Relaxed structures from a DFT study of these cases:
- tricarbonyl(trimethylenemethane)ruthenium adsorbed on a full inhibitor layer of (dimethylamino)trimethylsilane (bound by SiMe3(NMe2) → SiC5H14N* + ½ H2; 2.0 per nm²) on bare Mo(110)
- the reaction Ru(tmm)(CO)3 → C7H5O3Ru* + H* (by C-H scission; Ru(tmm)(CO)3 = tricarbonyl(trimethylenemethane)ruthenium) at a full inhibitor layer of (dimethylamino)trimethylsilane (bound by SiMe3(NMe2) → SiC5H14N* + ½ H2; 2.0 per nm²) on bare Mo(110)
- the reaction Ru(tmm)(CO)3 → Ru(tmm)(CO)3* (between the inhibitors; Ru(tmm)(CO)3 = tricarbonyl(trimethylenemethane)ruthenium) at a full inhibitor layer of (dimethylamino)trimethylsilane (bound by SiMe3(NMe2) → SiC5H14N* + ½ H2; 2.0 per nm²) on bare Mo(110)
- tricarbonyl(trimethylenemethane)ruthenium adsorbed on a full inhibitor layer of (dimethylamino)trimethylsilane (bound by SiMe3(NMe2) → SiC5H14N* + ½ H2; 2.0 per nm²), less one molecule per cell, on bare Mo(110)
- the reaction Ru(tmm)(CO)3 → Ru(tmm)(CO)2* + CO* (Ru(tmm)(CO)3 = tricarbonyl(trimethylenemethane)ruthenium) at a full inhibitor layer of (dimethylamino)trimethylsilane (bound by SiMe3(NMe2) → SiC5H14N* + ½ H2; 2.0 per nm²), less one molecule per cell, on bare Mo(110)

They can include metastable forms and reference structures, such as a clean host or a free molecule. Learned potentials proposed many of the starting structures, and made any amorphous part.

A slab (C15H42Mo88N3Si3), relaxed in r2SCAN+rVV10 with the first 44 atoms held:
151
Lattice="12.9631 0 0 -6.1003 11.8623 0 0 0 25" pbc="T T F"
Mo 6.482 0 6
Mo 9.15 0.539 6
Mo 11.819 1.078 6
Mo 1.525 1.618 6
Mo 4.194 2.157 6
Mo 6.863 2.696 6
Mo 9.532 3.235 6
Mo -0.762 3.774 6
Mo 1.906 4.314 6
Mo 4.575 4.853 6
Mo 7.244 5.392 6
Mo -3.05 5.931 6
Mo -0.381 6.47 6
Mo 2.288 7.01 6
Mo 4.957 7.549 6
Mo 7.625 8.088 6
Mo -2.669 8.627 6
Mo 0 9.166 6
Mo 2.669 9.706 6
Mo 5.338 10.245 6
Mo -4.957 10.784 6
Mo -2.288 11.323 6
Mo 0 0 8.223
Mo 2.669 0.539 8.223
Mo 5.338 1.078 8.223
Mo 8.007 1.618 8.223
Mo 10.676 2.157 8.223
Mo 0.381 2.696 8.223
Mo 3.05 3.235 8.223
Mo 5.719 3.774 8.223
Mo 8.388 4.314 8.223
Mo -1.906 4.853 8.223
Mo 0.763 5.392 8.223
Mo 3.431 5.931 8.223
Mo 6.1 6.47 8.223
Mo 8.769 7.01 8.223
Mo -1.525 7.549 8.223
Mo 1.144 8.088 8.223
Mo 3.813 8.627 8.223
Mo 6.482 9.166 8.223
Mo -3.813 9.706 8.223
Mo -1.144 10.245 8.223
Mo 1.525 10.784 8.223
Mo 4.194 11.323 8.223
Mo 6.472 0.006 10.434
Mo 11.823 1.087 10.447
Mo -0.748 3.754 10.417
Mo 7.611 8.113 10.425
Mo 9.141 0.542 10.468
Mo 1.536 1.623 10.463
Mo 4.192 2.136 10.469
Mo 6.876 2.715 10.487
Mo 9.536 3.255 10.471
Mo 1.909 4.302 10.462
Mo 4.571 4.831 10.467
Mo 7.249 5.402 10.489
Mo 9.898 5.914 10.459
Mo -0.379 6.459 10.454
Mo 2.316 7.028 10.471
Mo 4.959 7.545 10.467
Mo -2.677 8.618 10.455
Mo -0.004 9.166 10.454
Mo 2.677 9.711 10.46
Mo 5.311 10.227 10.487
Mo -4.95 10.798 10.461
Mo -2.292 11.317 10.453
Mo 8.034 1.628 12.549
Mo 0.727 5.434 12.55
Mo 0.005 0.005 12.594
Mo 5.341 1.063 12.572
Mo 10.708 2.157 12.583
Mo 0.374 2.675 12.63
Mo 5.681 3.778 12.58
Mo -1.941 4.854 12.593
Mo 3.416 5.929 12.576
Mo 6.094 6.489 12.552
Mo 8.778 6.976 12.615
Mo -1.477 7.593 12.59
Mo 1.133 8.057 12.589
Mo 6.528 9.179 12.579
Mo -3.794 9.674 12.593
Mo -1.103 10.199 12.559
Mo 1.522 10.732 12.601
Mo 4.25 11.371 12.616
Mo 2.67 0.478 12.701
Mo 2.987 3.244 12.667
Mo 8.404 4.324 12.856
Mo 3.797 8.65 12.865
C 9.68 5.644 14.374
C 3.06 10.498 14.381
H -2.137 5.611 14.496
H 2.036 10.994 14.544
C 1.698 3.097 14.592
H 0.582 3.311 14.613
H 9.448 6.741 14.591
H 3.763 11.337 14.682
H 7.286 1.58 14.846
H 5.725 3.483 14.905
H 4.086 5.82 14.923
H -1.045 11.857 14.854
H 4.642 1.732 15.022
H 2.078 4.04 15.018
N 2.992 0.416 15.093
H 6.056 7.25 15.102
N 7.822 3.588 15.215
N 4.048 7.908 15.224
H -2.702 10.21 15.204
H 9.008 1.836 15.262
H 2.478 6.496 15.31
C 4.405 0.723 15.376
H 5.874 8.973 15.41
H -4.407 10.637 15.429
H 12.764 0.367 15.477
C 7.99 2.157 15.482
H 6.325 5.051 15.489
C 3.542 6.568 15.536
H 0.83 8.2 15.459
C 6.458 3.977 15.577
C 5.454 7.991 15.646
H 10.96 3.037 15.735
C -3.386 10.941 15.657
Si 1.91 1.699 15.782
Si 9.108 4.671 15.833
Si 3.068 9.291 15.784
C 0.313 0.877 16.3
C 1.362 8.717 16.264
H 4.635 0.66 16.449
H 7.747 1.902 16.526
C 10.508 3.652 16.519
H 0.757 9.59 16.53
H 6.203 3.658 16.6
H 3.712 6.299 16.59
H -0.368 1.647 16.672
H 5.555 7.805 16.725
H -3.232 10.928 16.747
H 7.732 6.528 16.774
H -1.677 4.328 16.889
H 4.841 10.522 17.045
H 0.477 0.158 17.108
H 3.609 2.947 17.134
H 1.398 8.057 17.137
C 8.408 5.771 17.174
H 10.201 3.004 17.343
C 3.875 10.072 17.285
C 2.716 2.354 17.351
H 9.236 6.295 17.659
H 3.226 10.872 17.655
H 2.001 3.013 17.853
H 7.875 5.209 17.946
H 2.992 1.57 18.061
H 4.02 9.363 18.104

A slab (C17H34Mo88N2O3RuSi2), relaxed in r2SCAN+rVV10 with the first 44 atoms held:
147
Lattice="12.9631 0 0 -6.1003 11.8623 0 0 0 25" pbc="T T F"
Mo 6.482 0 6
Mo 9.15 0.539 6
Mo 11.819 1.078 6
Mo 1.525 1.618 6
Mo 4.194 2.157 6
Mo 6.863 2.696 6
Mo 9.532 3.235 6
Mo -0.762 3.774 6
Mo 1.906 4.314 6
Mo 4.575 4.853 6
Mo 7.244 5.392 6
Mo -3.05 5.931 6
Mo -0.381 6.47 6
Mo 2.288 7.01 6
Mo 4.957 7.549 6
Mo 7.625 8.088 6
Mo -2.669 8.627 6
Mo 0 9.166 6
Mo 2.669 9.706 6
Mo 5.338 10.245 6
Mo -4.957 10.784 6
Mo -2.288 11.323 6
Mo 0 0 8.223
Mo 2.669 0.539 8.223
Mo 5.338 1.078 8.223
Mo 8.007 1.618 8.223
Mo 10.676 2.157 8.223
Mo 0.381 2.696 8.223
Mo 3.05 3.235 8.223
Mo 5.719 3.774 8.223
Mo 8.388 4.314 8.223
Mo -1.906 4.853 8.223
Mo 0.763 5.392 8.223
Mo 3.431 5.931 8.223
Mo 6.1 6.47 8.223
Mo 8.769 7.01 8.223
Mo -1.525 7.549 8.223
Mo 1.144 8.088 8.223
Mo 3.813 8.627 8.223
Mo 6.482 9.166 8.223
Mo -3.813 9.706 8.223
Mo -1.144 10.245 8.223
Mo 1.525 10.784 8.223
Mo 4.194 11.323 8.223
Mo 4.188 2.131 10.445
Mo 6.876 2.727 10.449
Mo 4.596 4.831 10.437
Mo 2.326 6.994 10.418
Mo 7.608 8.103 10.409
Mo 5.333 10.226 10.433
Mo -2.301 11.333 10.424
Mo 6.476 0.01 10.451
Mo 9.14 0.524 10.478
Mo 11.807 1.074 10.474
Mo 1.513 1.623 10.458
Mo 9.538 3.242 10.474
Mo -0.769 3.754 10.455
Mo 1.912 4.319 10.47
Mo 7.263 5.407 10.474
Mo -3.05 5.929 10.483
Mo -0.392 6.464 10.475
Mo 4.958 7.526 10.453
Mo -2.663 8.621 10.486
Mo 0 9.178 10.461
Mo 2.663 9.693 10.466
Mo -4.947 10.805 10.462
Mo 5.27 1.081 12.541
Mo -3.848 9.716 12.549
Mo 0.026 0.043 12.576
Mo 7.987 1.661 12.559
Mo 3.026 3.285 12.557
Mo 5.697 3.81 12.563
Mo -1.953 4.863 12.62
Mo 0.749 5.375 12.572
Mo 6.133 6.489 12.554
Mo 8.831 6.996 12.622
Mo 1.162 8.021 12.57
Mo 3.862 8.633 12.642
Mo 6.492 9.166 12.555
Mo -1.118 10.24 12.598
Mo 2.642 0.518 12.707
Mo 10.705 2.134 12.675
Mo 0.389 2.66 12.685
Mo 3.467 5.946 12.693
Mo 4.188 11.316 12.654
Mo 8.326 4.284 12.784
Mo -1.549 7.582 12.752
Mo 1.472 10.904 12.799
C 0.297 9.272 14.078
C 2.975 7.525 14.299
C -2.772 6.438 14.414
O -1.002 9.089 14.416
C 1.601 3.39 14.471
H 2.676 3.801 14.48
C 7.829 0.471 14.613
C 10.33 0.547 14.588
H 7.875 1.602 14.559
H -2.294 5.419 14.614
H 10.236 1.671 14.66
O 3.131 6.315 14.727
H 4.963 0.347 14.829
Ru 2.052 9.096 14.944
H 4.557 2.089 15.026
H 1.105 4.257 14.953
H -2.104 7.117 14.977
H 6.432 7.203 15.043
C 2.994 11.776 15.045
N 2.911 0.748 15.084
H 11.176 0.248 15.193
H 6.113 4.874 15.186
H 6.99 0.228 15.262
N 8.208 4.492 15.276
C 4.323 1.076 15.364
H -2.692 10.576 15.38
H 6.567 3.195 15.537
H -4.43 10.924 15.462
Si 8.736 6.198 15.596
H -0.035 0.403 15.663
Si 1.804 2.046 15.747
H 10.119 3.68 15.743
C 6.822 4.241 15.728
H 7.576 8.367 15.673
C -3.441 11.293 15.728
C 7.247 7.328 15.765
H 8.775 2.543 15.889
C 3.018 10.719 16.03
C 9.079 3.575 16.052
C 0.253 1.211 16.336
H 4.562 0.989 16.431
H -0.572 1.927 16.37
H 4.013 10.439 16.371
C 1.436 8.327 16.509
H 6.709 4.427 16.806
H 6.826 7.192 16.769
H -3.359 11.371 16.822
H 2.334 10.9 16.859
H 3.523 3.381 16.997
H 9 3.777 17.126
H 0.386 0.79 17.336
C 2.638 2.795 17.252
C 9.508 6.316 17.307
H -2.516 5.769 17.399
O 0.989 7.788 17.433
H -3.23 7.372 17.492
H 1.929 3.48 17.725
H 2.919 2.049 18.001
H 8.832 5.989 18.102

A slab (C17H34Mo88N2O3RuSi2), relaxed in r2SCAN+rVV10 with the first 44 atoms held:
147
Lattice="12.9631 0 0 -6.1003 11.8623 0 0 0 25" pbc="T T F"
Mo 6.482 0 6
Mo 9.15 0.539 6
Mo 11.819 1.078 6
Mo 1.525 1.618 6
Mo 4.194 2.157 6
Mo 6.863 2.696 6
Mo 9.532 3.235 6
Mo -0.762 3.774 6
Mo 1.906 4.314 6
Mo 4.575 4.853 6
Mo 7.244 5.392 6
Mo -3.05 5.931 6
Mo -0.381 6.47 6
Mo 2.288 7.01 6
Mo 4.957 7.549 6
Mo 7.625 8.088 6
Mo -2.669 8.627 6
Mo 0 9.166 6
Mo 2.669 9.706 6
Mo 5.338 10.245 6
Mo -4.957 10.784 6
Mo -2.288 11.323 6
Mo 0 0 8.223
Mo 2.669 0.539 8.223
Mo 5.338 1.078 8.223
Mo 8.007 1.618 8.223
Mo 10.676 2.157 8.223
Mo 0.381 2.696 8.223
Mo 3.05 3.235 8.223
Mo 5.719 3.774 8.223
Mo 8.388 4.314 8.223
Mo -1.906 4.853 8.223
Mo 0.763 5.392 8.223
Mo 3.431 5.931 8.223
Mo 6.1 6.47 8.223
Mo 8.769 7.01 8.223
Mo -1.525 7.549 8.223
Mo 1.144 8.088 8.223
Mo 3.813 8.627 8.223
Mo 6.482 9.166 8.223
Mo -3.813 9.706 8.223
Mo -1.144 10.245 8.223
Mo 1.525 10.784 8.223
Mo 4.194 11.323 8.223
Mo 6.479 0.01 10.443
Mo 6.875 2.729 10.45
Mo -0.777 3.751 10.443
Mo 2.329 6.996 10.411
Mo 7.609 8.096 10.408
Mo 5.333 10.227 10.436
Mo -2.291 11.335 10.418
Mo 9.137 0.519 10.482
Mo 11.802 1.065 10.474
Mo 1.523 1.626 10.463
Mo 4.19 2.136 10.452
Mo 9.538 3.237 10.479
Mo 1.918 4.321 10.473
Mo 4.588 4.821 10.454
Mo 7.264 5.397 10.479
Mo 9.912 5.927 10.486
Mo -0.389 6.469 10.473
Mo 4.96 7.515 10.453
Mo -2.666 8.625 10.49
Mo 0.004 9.187 10.461
Mo 2.669 9.69 10.468
Mo -4.947 10.804 10.459
Mo 5.265 1.081 12.536
Mo 0.753 5.405 12.545
Mo 6.495 9.132 12.547
Mo -3.836 9.698 12.527
Mo 7.98 1.662 12.568
Mo 0.326 2.69 12.597
Mo 2.986 3.243 12.649
Mo 5.687 3.793 12.575
Mo -1.956 4.869 12.609
Mo 6.14 6.475 12.554
Mo 8.829 6.993 12.632
Mo 1.167 8.032 12.567
Mo 3.872 8.618 12.645
Mo -1.119 10.275 12.615
Mo -6.092 11.851 12.576
Mo 2.658 0.549 12.707
Mo 10.697 2.125 12.681
Mo 3.452 5.927 12.695
Mo -1.531 7.6 12.738
Mo 4.182 11.312 12.666
Mo 8.339 4.28 12.797
Mo 1.473 10.907 12.802
C 0.309 9.281 14.076
C 2.989 7.518 14.3
C -2.702 6.446 14.39
O -0.989 9.099 14.412
C 1.631 3.326 14.494
C 7.83 0.478 14.622
C 10.337 0.539 14.617
H 7.879 1.61 14.571
H 0.534 3.058 14.626
H -2.219 5.423 14.583
H 10.24 1.663 14.669
O 3.135 6.309 14.735
H 0.153 0.76 14.864
H 1.669 4.346 14.917
H -2.005 7.122 14.924
Ru 2.064 9.098 14.943
H -5.405 10.9 14.858
N 2.237 0.477 15.071
H 6.608 7.302 15.136
C 2.99 11.781 15.072
H 6.972 0.236 15.25
H 11.178 0.248 15.241
C 0.854 0.031 15.31
N 8.318 4.53 15.301
H 6.232 4.947 15.255
H 4.865 2.128 15.358
H -3.143 10.374 15.381
H -1.922 11.625 15.549
H 6.667 3.261 15.566
Si 8.874 6.219 15.639
Si 2.412 2.171 15.725
H 10.218 3.666 15.721
C 6.94 4.295 15.774
H 7.788 8.412 15.801
C -2.963 11.386 15.76
H 8.845 2.564 15.883
C 7.422 7.383 15.862
C 4.194 2.489 16.14
C 9.182 3.585 16.05
C 3.003 10.725 16.054
H 4.333 3.571 16.22
H 3.993 10.448 16.414
H -5.489 11.818 16.378
C 1.438 8.314 16.499
H -3.136 11.39 16.846
H 6.847 4.457 16.858
H 7.01 7.23 16.867
H 2.299 10.893 16.868
H 4.47 2.036 17.096
H 9.129 3.777 17.128
H 0.387 2.22 17.217
C 1.47 2.271 17.347
C 9.717 6.3 17.317
H -2.319 5.726 17.365
O 0.982 7.766 17.412
H -2.984 7.347 17.503
H 1.695 3.24 17.803
H 1.766 1.5 18.064
H 9.066 5.982 18.135

A slab (C10H28Mo88N2Si2), relaxed in r2SCAN+rVV10 with the first 44 atoms held:
130
Lattice="12.9631 0 0 -6.1003 11.8623 0 0 0 25" pbc="T T F"
Mo 6.482 0 6
Mo 9.15 0.539 6
Mo 11.819 1.078 6
Mo 1.525 1.618 6
Mo 4.194 2.157 6
Mo 6.863 2.696 6
Mo 9.532 3.235 6
Mo -0.762 3.774 6
Mo 1.906 4.314 6
Mo 4.575 4.853 6
Mo 7.244 5.392 6
Mo -3.05 5.931 6
Mo -0.381 6.47 6
Mo 2.288 7.01 6
Mo 4.957 7.549 6
Mo 7.625 8.088 6
Mo -2.669 8.627 6
Mo 0 9.166 6
Mo 2.669 9.706 6
Mo 5.338 10.245 6
Mo -4.957 10.784 6
Mo -2.288 11.323 6
Mo 0 0 8.223
Mo 2.669 0.539 8.223
Mo 5.338 1.078 8.223
Mo 8.007 1.618 8.223
Mo 10.676 2.157 8.223
Mo 0.381 2.696 8.223
Mo 3.05 3.235 8.223
Mo 5.719 3.774 8.223
Mo 8.388 4.314 8.223
Mo -1.906 4.853 8.223
Mo 0.763 5.392 8.223
Mo 3.431 5.931 8.223
Mo 6.1 6.47 8.223
Mo 8.769 7.01 8.223
Mo -1.525 7.549 8.223
Mo 1.144 8.088 8.223
Mo 3.813 8.627 8.223
Mo 6.482 9.166 8.223
Mo -3.813 9.706 8.223
Mo -1.144 10.245 8.223
Mo 1.525 10.784 8.223
Mo 4.194 11.323 8.223
Mo 4.195 2.141 10.45
Mo -0.755 3.765 10.433
Mo 4.961 7.541 10.448
Mo 7.608 8.097 10.429
Mo 6.48 0.002 10.451
Mo 9.141 0.532 10.454
Mo 11.807 1.07 10.457
Mo 1.539 1.62 10.472
Mo 6.872 2.71 10.464
Mo 9.532 3.227 10.468
Mo 1.909 4.32 10.471
Mo 4.575 4.844 10.462
Mo 7.252 5.394 10.471
Mo 9.897 5.92 10.472
Mo -0.382 6.48 10.471
Mo 2.287 7.018 10.461
Mo -2.677 8.622 10.475
Mo -0.002 9.173 10.461
Mo 2.673 9.701 10.457
Mo 5.336 10.243 10.455
Mo -4.941 10.803 10.477
Mo -2.279 11.321 10.451
Mo 0.303 2.684 12.542
Mo 5.315 1.086 12.583
Mo 8.005 1.604 12.578
Mo 10.655 2.155 12.602
Mo 2.998 3.267 12.644
Mo 5.7 3.772 12.586
Mo -1.945 4.855 12.561
Mo 0.829 5.417 12.624
Mo 3.483 5.987 12.587
Mo 6.13 6.471 12.598
Mo 8.809 6.969 12.621
Mo -1.488 7.596 12.639
Mo 1.155 8.074 12.618
Mo 3.82 8.627 12.607
Mo 6.504 9.135 12.561
Mo -3.799 9.697 12.57
Mo -1.142 10.246 12.593
Mo 1.521 10.778 12.601
Mo 4.182 11.315 12.587
Mo 6.843 11.844 12.615
Mo 2.674 0.592 12.734
Mo 8.333 4.237 12.79
C -2.634 6.419 14.31
C 1.465 3.524 14.37
H 0.417 3.085 14.526
H -1.998 5.473 14.492
H 1.334 4.545 14.809
H -1.964 7.195 14.771
H 0.13 0.738 14.896
H -5.219 10.97 15.014
N 2.255 0.717 15.11
N 8.519 4.316 15.194
H 6.792 7.07 15.307
C 0.922 0.14 15.386
H 9.142 2.303 15.358
H 4.778 2.582 15.385
H 10.469 3.468 15.366
H 6.438 4.69 15.395
H -2.931 10.725 15.529
H 6.925 2.995 15.551
Si 9.069 5.99 15.629
H 4.255 0.243 15.65
Si 2.315 2.459 15.658
C 9.452 3.288 15.721
C 7.2 4.022 15.799
C -2.858 11.765 15.861
C 7.628 7.116 16.008
H 7.985 8.15 15.991
C 4.053 2.924 16.125
H 4.124 4.015 16.169
H 0.688 0.127 16.458
H 9.446 3.28 16.818
H 7.232 4.122 16.895
H -3.048 11.806 16.943
H 7.258 6.902 17.017
H 0.231 2.453 17.071
H 4.316 2.52 17.107
C 1.302 2.589 17.238
H -2.014 5.347 17.173
C -2.948 5.905 17.252
H 1.445 3.592 17.649
H -2.696 6.927 17.553
H 1.621 1.878 18.005
H 9.422 5.468 18.06

A slab (C17H34Mo88N2O3RuSi2), relaxed in r2SCAN+rVV10 with the first 44 atoms held:
147
Lattice="12.9631 0 0 -6.1003 11.8623 0 0 0 25" pbc="T T F"
Mo 6.482 0 6
Mo 9.15 0.539 6
Mo 11.819 1.078 6
Mo 1.525 1.618 6
Mo 4.194 2.157 6
Mo 6.863 2.696 6
Mo 9.532 3.235 6
Mo -0.762 3.774 6
Mo 1.906 4.314 6
Mo 4.575 4.853 6
Mo 7.244 5.392 6
Mo -3.05 5.931 6
Mo -0.381 6.47 6
Mo 2.288 7.01 6
Mo 4.957 7.549 6
Mo 7.625 8.088 6
Mo -2.669 8.627 6
Mo 0 9.166 6
Mo 2.669 9.706 6
Mo 5.338 10.245 6
Mo -4.957 10.784 6
Mo -2.288 11.323 6
Mo 0 0 8.223
Mo 2.669 0.539 8.223
Mo 5.338 1.078 8.223
Mo 8.007 1.618 8.223
Mo 10.676 2.157 8.223
Mo 0.381 2.696 8.223
Mo 3.05 3.235 8.223
Mo 5.719 3.774 8.223
Mo 8.388 4.314 8.223
Mo -1.906 4.853 8.223
Mo 0.763 5.392 8.223
Mo 3.431 5.931 8.223
Mo 6.1 6.47 8.223
Mo 8.769 7.01 8.223
Mo -1.525 7.549 8.223
Mo 1.144 8.088 8.223
Mo 3.813 8.627 8.223
Mo 6.482 9.166 8.223
Mo -3.813 9.706 8.223
Mo -1.144 10.245 8.223
Mo 1.525 10.784 8.223
Mo 4.194 11.323 8.223
Mo 9.102 0.55 10.418
Mo 11.818 1.09 10.439
Mo 4.179 2.137 10.442
Mo -0.743 3.753 10.444
Mo 4.968 7.542 10.448
Mo 7.615 8.09 10.4
Mo 5.338 10.242 10.438
Mo 0.361 11.852 10.444
Mo 1.533 1.609 10.481
Mo 6.864 2.72 10.473
Mo 9.54 3.244 10.455
Mo 1.897 4.309 10.46
Mo 4.571 4.841 10.467
Mo 7.249 5.397 10.461
Mo 9.896 5.916 10.46
Mo -0.388 6.468 10.453
Mo 2.299 7.025 10.495
Mo -2.674 8.621 10.463
Mo 0.015 9.164 10.479
Mo 2.677 9.713 10.486
Mo -4.943 10.804 10.487
Mo -2.292 11.322 10.455
Mo 8.031 1.649 12.55
Mo 4.198 11.432 12.545
Mo 5.338 1.037 12.578
Mo 10.675 2.179 12.588
Mo 0.371 2.651 12.633
Mo 3.041 3.263 12.59
Mo 5.702 3.805 12.574
Mo -1.964 4.832 12.582
Mo 0.773 5.379 12.624
Mo 3.472 5.974 12.593
Mo 6.133 6.522 12.586
Mo 8.778 6.965 12.58
Mo -1.554 7.509 12.627
Mo 1.064 8.02 12.639
Mo 6.489 9.124 12.578
Mo -3.739 9.705 12.572
Mo -1.183 10.13 12.62
Mo 0.06 0.014 12.661
Mo 1.509 10.793 12.739
Mo 2.683 0.558 12.779
Mo 8.295 4.249 12.806
Mo 3.812 8.638 12.88
C 5.254 10.387 13.991
C 6.981 0.502 14.334
C -2.724 6.428 14.329
O 6.539 10.417 14.338
C 1.466 3.578 14.385
C 3.033 7.57 14.368
H 2.596 3.746 14.522
H -2.149 5.462 14.548
C 0.316 9.928 14.471
H 5.919 0.812 14.557
H -0.78 10.151 14.666
H 7.621 1.275 14.793
H 1.08 4.526 14.833
H -2.051 7.186 14.807
Ru 3.488 10.433 14.901
H 0.532 8.974 14.973
C 1.159 11.041 14.997
N 8.346 4.407 15.209
H 6.586 7.135 15.19
N 2.487 0.906 15.302
H 12.104 0.943 15.312
H 6.263 4.808 15.347
H 4.23 2.12 15.446
O 2.696 7.026 15.372
H 9.057 2.42 15.475
H 6.71 3.107 15.539
H 10.307 3.643 15.492
Si 8.884 6.103 15.597
H -3.325 10.707 15.631
H -5.026 11.199 15.621
H 4.479 0.377 15.686
Si 1.303 2.238 15.703
C 9.287 3.431 15.815
C 7.005 4.133 15.777
H 7.758 8.283 15.785
C 3.81 1.214 15.888
C 7.431 7.243 15.877
C -4.029 11.49 15.933
C -0.388 1.551 16.085
C 1.872 10.937 16.23
H -1.046 2.404 16.272
C 4.57 10.165 16.41
H 2.108 11.856 16.761
H 9.236 3.461 16.91
H 7.006 4.246 16.87
H 7.06 7.102 16.899
H 1.638 10.095 16.877
H -0.344 0.964 17.009
H 3.744 1.331 16.977
H -4.005 11.57 17.029
H 2.783 3.581 17.237
C 1.839 3.04 17.316
H -2.268 5.533 17.256
C 9.754 6.086 17.263
O 5.305 9.992 17.282
H -2.98 7.122 17.533
H 1.073 3.769 17.596
H 1.917 2.323 18.139
H 9.123 5.683 18.059
